Relaxed structures from a DFT study of Sn on Si's site next to interstitial Si in Si (Fd-3m)

They can include metastable forms and reference structures, such as a clean host or a free molecule. Learned potentials proposed many of the starting structures, and made any amorphous part.

A periodic cell (Si216Sn, charge +1, net moment 1 μB), relaxed in HSE06:
217
Lattice="16.3327 0 0 0 0 16.3327 0 -16.3327 0" pbc="T T T"
Si 0.682 -15.65 0.681
Si 11.562 -15.65 0.675
Si 6.138 -15.646 0.69
Si 3.405 -12.912 0.69
Si 8.843 -12.929 0.673
Si 14.288 -12.922 0.68
Si 0.678 -10.211 0.673
Si 6.122 -10.206 0.675
Si 11.561 -10.216 0.68
Si 3.399 -7.49 0.67
Si 8.838 -7.489 0.677
Si 14.281 -7.502 0.688
Si 0.676 -4.769 0.678
Si 6.115 -4.769 0.677
Si 11.547 -4.772 0.69
Si 3.404 -2.04 0.68
Si 8.841 -2.042 0.677
Si 14.287 -2.045 0.681
Si 4.761 -14.289 2.038
Si 10.201 -14.29 2.033
Si 15.648 -14.289 2.033
Si 2.038 -11.559 2.043
Si 7.481 -11.569 2.034
Si 12.924 -11.569 2.034
Si 15.65 -8.857 2.036
Si 4.76 -8.847 2.035
Si 10.201 -8.849 2.034
Si 2.041 -6.131 2.032
Si 7.479 -6.128 2.036
Si 12.923 -6.129 2.037
Si 4.76 -3.407 2.03
Si 10.193 -3.404 2.042
Si 15.65 -3.406 2.035
Si 2.04 -0.681 2.036
Si 7.489 -0.681 2.041
Si 12.923 -0.678 2.033
Si 3.4 -15.652 3.394
Si 14.286 -15.65 3.39
Si 8.842 -15.648 3.394
Si 0.678 -12.93 3.392
Si 6.122 -12.927 3.396
Si 11.561 -12.922 3.386
Si 3.4 -10.203 3.4
Si 8.84 -10.208 3.395
Si 14.286 -10.215 3.387
Si 0.679 -7.493 3.389
Si 6.12 -7.487 3.396
Si 11.561 -7.489 3.395
Si 3.407 -4.769 3.385
Si 8.835 -4.766 3.398
Si 14.288 -4.769 3.392
Si 0.679 -2.044 3.392
Si 6.115 -2.042 3.385
Si 11.561 -2.042 3.39
Si 12.925 -14.276 4.736
Si 15.65 -11.566 4.745
Si 12.923 -8.863 4.74
Si 15.65 -6.135 4.745
Si 2.054 -3.406 4.736
Si 7.463 -3.406 4.743
Si 12.922 -3.406 4.745
Si 4.763 -0.681 4.75
Si 10.196 -0.68 4.744
Si 15.647 -0.681 4.748
Si 2.038 -14.289 4.75
Si 7.481 -14.29 4.754
Si 4.76 -11.567 4.756
Si 10.201 -11.568 4.754
Si 2.039 -8.845 4.757
Si 7.481 -8.847 4.755
Si 4.76 -6.128 4.755
Si 10.201 -6.126 4.756
Si 0.675 -15.652 6.105
Si 6.121 -15.652 6.111
Si 11.548 -15.624 6.078
Si 3.399 -12.932 6.112
Si 8.838 -12.926 6.113
Si 14.281 -12.915 6.1
Si 0.679 -10.214 6.109
Si 6.12 -10.207 6.115
Si 11.561 -10.208 6.113
Si 3.401 -7.487 6.115
Si 8.841 -7.486 6.117
Si 14.289 -7.513 6.089
Si 0.706 -4.778 6.081
Si 6.117 -4.765 6.116
Si 11.566 -4.764 6.111
Si 3.408 -2.048 6.106
Si 8.82 -2.042 6.09
Si 14.283 -2.045 6.101
Si 15.656 -14.266 7.448
Si 12.926 -6.163 7.439
Si 10.171 -3.404 7.442
Si 15.676 -3.421 7.416
Si 12.898 -0.657 7.414
Si 4.763 -14.29 7.47
Si 10.196 -14.285 7.472
Si 2.041 -11.571 7.471
Si 7.479 -11.567 7.475
Si 12.923 -11.565 7.473
Si 15.65 -8.858 7.467
Si 4.761 -8.847 7.475
Si 10.201 -8.847 7.476
Si 2.045 -6.128 7.474
Si 7.48 -6.126 7.477
Si 4.758 -3.407 7.476
Si 2.049 -0.676 7.454
Si 7.48 -0.679 7.47
Si 14.399 -4.879 8.724
Si 11.458 -1.938 8.735
Si 3.409 -15.659 8.826
Si 8.818 -15.629 8.833
Si 14.202 -15.568 8.757
Si 0.676 -12.925 8.834
Si 6.115 -12.925 8.834
Si 11.547 -12.913 8.83
Si 3.407 -10.217 8.833
Si 8.835 -10.204 8.836
Si 14.288 -10.211 8.833
Si 0.706 -7.522 8.824
Si 6.117 -7.487 8.837
Si 11.566 -7.491 8.838
Si 3.399 -4.765 8.838
Si 8.841 -4.765 8.838
Si 0.674 -2.044 8.788
Si 6.125 -2.046 8.829
Si 15.608 -0.592 10.058
Si 2.065 -14.279 10.178
Si 7.472 -14.273 10.198
Si 12.898 -14.26 10.205
Si 4.76 -11.572 10.196
Si 10.193 -11.56 10.198
Si 15.65 -11.567 10.196
Si 2.054 -8.866 10.196
Si 7.463 -8.859 10.197
Si 12.922 -8.857 10.196
Si 10.171 -6.16 10.198
Si 15.676 -6.186 10.182
Si 4.759 -6.126 10.196
Si 2.022 -3.384 10.219
Si 7.479 -3.406 10.197
Sn 12.92 -3.429 10.173
Si 4.781 -0.672 10.189
Si 10.166 -0.649 10.195
Si 0.693 -15.603 11.577
Si 6.13 -15.648 11.561
Si 11.552 -15.644 11.554
Si 3.404 -12.922 11.562
Si 8.841 -12.925 11.56
Si 14.287 -12.922 11.558
Si 0.679 -10.21 11.558
Si 6.115 -10.217 11.561
Si 11.561 -10.212 11.561
Si 3.408 -7.497 11.554
Si 8.82 -7.513 11.56
Si 14.283 -7.501 11.557
Si 0.674 -4.814 11.558
Si 6.125 -4.774 11.556
Si 3.445 -2.033 11.569
Si 8.838 -2.046 11.557
Si 11.458 -4.867 11.664
Si 14.331 -1.925 11.677
Si 0.431 -1.769 11.833
Si 4.793 -14.259 12.914
Si 10.199 -14.285 12.924
Si 15.636 -14.277 12.938
Si 2.04 -11.566 12.921
Si 7.489 -11.561 12.922
Si 12.923 -11.569 12.924
Si 4.763 -8.853 12.922
Si 10.196 -8.858 12.922
Si 15.647 -8.854 12.921
Si 12.898 -6.188 12.945
Si 2.049 -6.149 12.926
Si 7.48 -6.132 12.923
Si 4.781 -3.413 12.93
Si 7.486 -0.68 12.922
Si 15.608 -3.545 13.01
Si 10.166 -3.407 12.953
Si 2.196 -0.596 13.007
Si 12.9 -0.623 12.979
Si 8.844 -15.651 14.284
Si 14.283 -15.622 14.313
Si 0.682 -12.922 14.285
Si 6.138 -12.912 14.289
Si 11.562 -12.927 14.285
Si 3.4 -10.208 14.283
Si 8.842 -10.209 14.287
Si 14.286 -10.212 14.285
Si 0.675 -7.497 14.283
Si 6.121 -7.492 14.283
Si 11.548 -7.524 14.311
Si 3.409 -4.776 14.276
Si 8.818 -4.769 14.306
Si 0.693 -2.026 14.332
Si 6.13 -2.041 14.287
Si 11.552 -2.048 14.291
Si 3.499 -15.557 14.378
Si 14.202 -4.845 14.367
Si 7.485 -14.29 15.645
Si 4.762 -11.564 15.647
Si 10.201 -11.569 15.646
Si 15.648 -11.569 15.646
Si 2.038 -8.852 15.646
Si 7.481 -8.848 15.645
Si 4.763 -6.133 15.645
Si 10.196 -6.13 15.65
Si 10.199 -0.679 15.65
Si 2.034 -14.261 15.674
Si 12.919 -14.271 15.664
Si 12.925 -8.866 15.659
Si 15.656 -6.154 15.669
Si 2.065 -3.424 15.656
Si 7.472 -3.405 15.662
Si 12.898 -3.397 15.675
Si 4.793 -0.689 15.676
Si 15.636 -0.665 15.658
